Relaxed surfaces of MnCo5 (Cmmm)

Miller indices refer to the conventional cell with roughly a = 3.5 Å, b = 10.8 Å, c = 3.5 Å. A slab's termination, or an adsorbate's site, needn't be the most stable one. Unless it was free, the lattice is the bulk crystal's, which may come from another functional.

A (131) slab with H2O added as an adsorbate (20 Co, 2 H, 4 Mn and 1 O atoms, net moment 51.3 μB), relaxed in r2SCAN with the first 12 atoms held:
27
Lattice="5.0799 0 0 -1.2738 6.497 0 0 0 20.5361" pbc="T T F"
Mn 0.097 3.043 5.593
Co 1.354 0.792 5.984
Co 3.893 0.823 6.006
Co 1.356 5.207 6.038
Co 3.845 5.238 5.99
Co 2.649 3.068 6.118
Co -0.05 1.55 7.89
Co 0.017 5.746 7.944
Co 1.234 3.672 7.985
Co 3.851 3.713 8.03
Co 2.549 5.762 7.969
Mn 2.486 1.448 8.08
Mn 0.053 0.034 9.939
Co 2.488 4.266 10.017
Co 1.249 2.234 10.082
Co 3.799 2.216 10.063
Co 0.046 4.315 10.057
Co 1.321 6.426 10.167
Co 3.691 4.955 11.902
Co 1.188 0.739 12.019
Co 3.739 0.702 12.043
Co -0.086 2.828 11.985
Co 2.515 2.783 12.049
Mn 1.169 4.988 12.559
H -0.099 4.483 14.722
O 0.66 5.086 14.693
H 0.274 5.97 14.773

A (131) slab with NH3 added as an adsorbate (20 Co, 3 H, 4 Mn and 1 N atoms, net moment 51.2 μB), relaxed in r2SCAN with the first 12 atoms held:
28
Lattice="5.0799 0 0 -1.2738 6.497 0 0 0 20.5361" pbc="T T F"
Mn 0.097 3.043 5.593
Co 1.354 0.792 5.984
Co 3.893 0.823 6.006
Co 1.356 5.207 6.038
Co 3.845 5.238 5.99
Co 2.649 3.068 6.118
Co -0.05 1.55 7.89
Co 0.017 5.746 7.944
Co 1.234 3.672 7.985
Co 3.851 3.713 8.03
Co 2.549 5.762 7.969
Mn 2.486 1.448 8.08
Mn 0.053 0.037 9.948
Co 2.487 4.27 10.013
Co 1.249 2.234 10.088
Co 3.798 2.223 10.061
Co 0.043 4.315 10.059
Co 1.316 6.426 10.156
Co 3.696 4.927 11.907
Co 1.188 0.711 12.045
Co 3.736 0.68 12.031
Co -0.086 2.79 11.994
Co 2.512 2.755 12.045
Mn 1.17 4.959 12.515
N 1.079 4.97 14.665
H 0.22 4.513 14.95
H 1.082 5.923 15.011
H 1.864 4.465 15.06

A (131) slab (20 Co and 4 Mn atoms, net moment 51.4 μB), relaxed in r2SCAN with the first 12 atoms held:
24
Lattice="5.0799 0 0 -1.2738 6.497 0 0 0 20.5361" pbc="T T F"
Mn 0.097 3.043 5.593
Co 1.354 0.792 5.984
Co 3.893 0.823 6.006
Co 1.356 5.207 6.038
Co 3.845 5.238 5.99
Co 2.649 3.068 6.118
Co -0.05 1.55 7.89
Co 0.017 5.746 7.944
Co 1.234 3.672 7.985
Co 3.851 3.713 8.03
Co 2.549 5.762 7.969
Mn 2.486 1.448 8.08
Mn 0.061 0.036 9.953
Co 2.495 4.267 10.007
Co 1.252 2.236 10.092
Co 3.801 2.218 10.066
Co 0.035 4.309 10.052
Co 1.322 6.432 10.149
Co 3.694 4.928 11.916
Co 1.188 0.707 12.048
Co 3.729 0.677 12.031
Co -0.087 2.793 11.998
Co 2.505 2.759 12.046
Mn 1.169 4.953 12.445
